Relaxed surfaces of NF3 (I-43d)

Miller indices refer to the conventional cell with roughly a = 9.7 Å. A slab's termination, or an adsorbate's site, needn't be the most stable one. Unless it was free, the lattice is the bulk crystal's, which may come from another functional.

A (111) slab (96 F and 32 N atoms), relaxed in r2SCAN+rVV10 with the first 51 atoms held:
128
Lattice="13.6728 0 0 6.8364 11.841 0 0 0 24.4851" pbc="T T F"
F 7.872 3.275 10.119
F 5.736 3.386 10.119
F 6.901 5.18 10.119
F 15.096 3.572 10.646
F 9.219 8.822 10.646
F 16.704 11.287 10.646
N 6.836 3.947 10.737
F 13.996 5.404 10.751
F 11.355 8.86 10.751
F 15.668 9.419 10.751
F 3.483 1.564 11.048
F 10.577 2.234 11.048
F 6.449 8.043 11.048
N 13.879 4.066 11.074
N 10.255 9.629 11.074
N 16.884 9.987 11.074
F 13.609 1.233 11.515
F 19.473 11.169 11.515
F 7.937 11.28 11.515
F 11.291 4.875 12.042
F 17.478 7.34 12.042
F 12.25 11.466 12.042
N 0 0 12.133
F 6.514 1.457 12.147
F 9.154 4.913 12.147
F 4.841 5.472 12.147
F 14.06 4.096 12.443
F 10.19 9.458 12.443
F 16.768 10.128 12.443
N 6.63 0.119 12.47
N 10.255 5.682 12.47
N 3.625 6.04 12.47
F 14.709 7.222 12.91
F 12.573 7.333 12.91
F 13.737 9.127 12.91
F 9.219 0.928 13.437
F 3.031 3.393 13.437
F 8.259 7.519 13.437
F 11.355 0.966 13.542
F 1.995 1.525 13.542
N 13.673 7.894 13.528
F 7.159 9.351 13.542
F 6.449 0.149 13.839
F 10.319 5.511 13.839
F 3.741 6.181 13.839
N 10.255 1.735 13.865
N 3.212 2.093 13.865
N 7.043 8.013 13.865
F 5.8 3.275 14.306
F 7.937 3.386 14.306
F 6.772 5.18 14.306
F 13.235 5.396 6.427
F 16.055 8.763 6.427
F 11.729 9.522 6.427
F 12.009 3.65 6.594
F 18.18 8.575 6.594
F 10.829 11.457 6.594
N 13.285 4.095 6.88
N 17.157 9.458 6.88
N 10.577 10.13 6.88
F 13.845 1.224 7.372
F 7.81 11.08 7.372
F 19.363 11.378 7.372
F 7.123 1.467 7.814
F 16.096 4.665 7.819
F 4.545 4.939 7.814
F 8.841 5.435 7.814
F 9.665 7.41 7.819
F 15.258 11.607 7.819
N 0 0 7.99
N 7.151 0.148 8.212
F 13.215 4.273 8.249
N 3.389 5.574 8.212
N 9.969 6.119 8.212
F 17.038 9.308 8.249
F 10.766 10.101 8.249
F 12.603 7.275 8.696
F 14.743 7.277 8.696
F 13.672 9.13 8.696
F 2.397 0.926 9.317
F 4.536 0.896 9.312
F 11.672 1.613 9.317
F 10.629 3.481 9.312
F 5.344 7.465 9.312
N 13.673 7.894 9.313
F 6.44 9.302 9.317
F 7.312 0.272 9.579
F 3.416 5.373 9.579
F 9.782 6.196 9.579
N 3.48 1.707 9.675
N 10.455 2.16 9.675
N 6.574 7.974 9.675
F 12.319 3.646 14.887
N 6.836 3.947 14.923
F 18.028 8.846 14.887
F 10.671 11.19 14.887
F 13.468 5.449 14.965
F 15.892 8.939 14.965
F 11.658 9.293 14.965
F 10.192 1.567 15.234
F 3.097 2.231 15.234
F 7.22 8.043 15.234
N 13.547 4.116 15.315
N 17.008 9.674 15.315
N 10.464 9.892 15.315
F 13.52 1.226 15.676
F 19.524 11.096 15.676
F 7.974 11.361 15.676
N 0 0 16.293
F 16.427 4.96 16.373
F 9.754 6.976 16.373
F 14.837 11.747 16.373
F 6.526 1.458 16.457
F 9.147 4.923 16.457
F 4.836 5.461 16.457
N 6.665 0.1 16.677
F 13.361 4.177 16.681
N 10.254 5.722 16.677
N 3.59 6.019 16.677
F 17.048 9.482 16.681
F 10.61 10.023 16.681
F 14.655 7.145 17.076
F 12.533 7.418 17.076
F 13.83 9.119 17.076
N 13.673 7.894 17.693
F 6.682 0.044 18.054
F 10.294 5.764 18.054
F 3.534 6.032 18.054
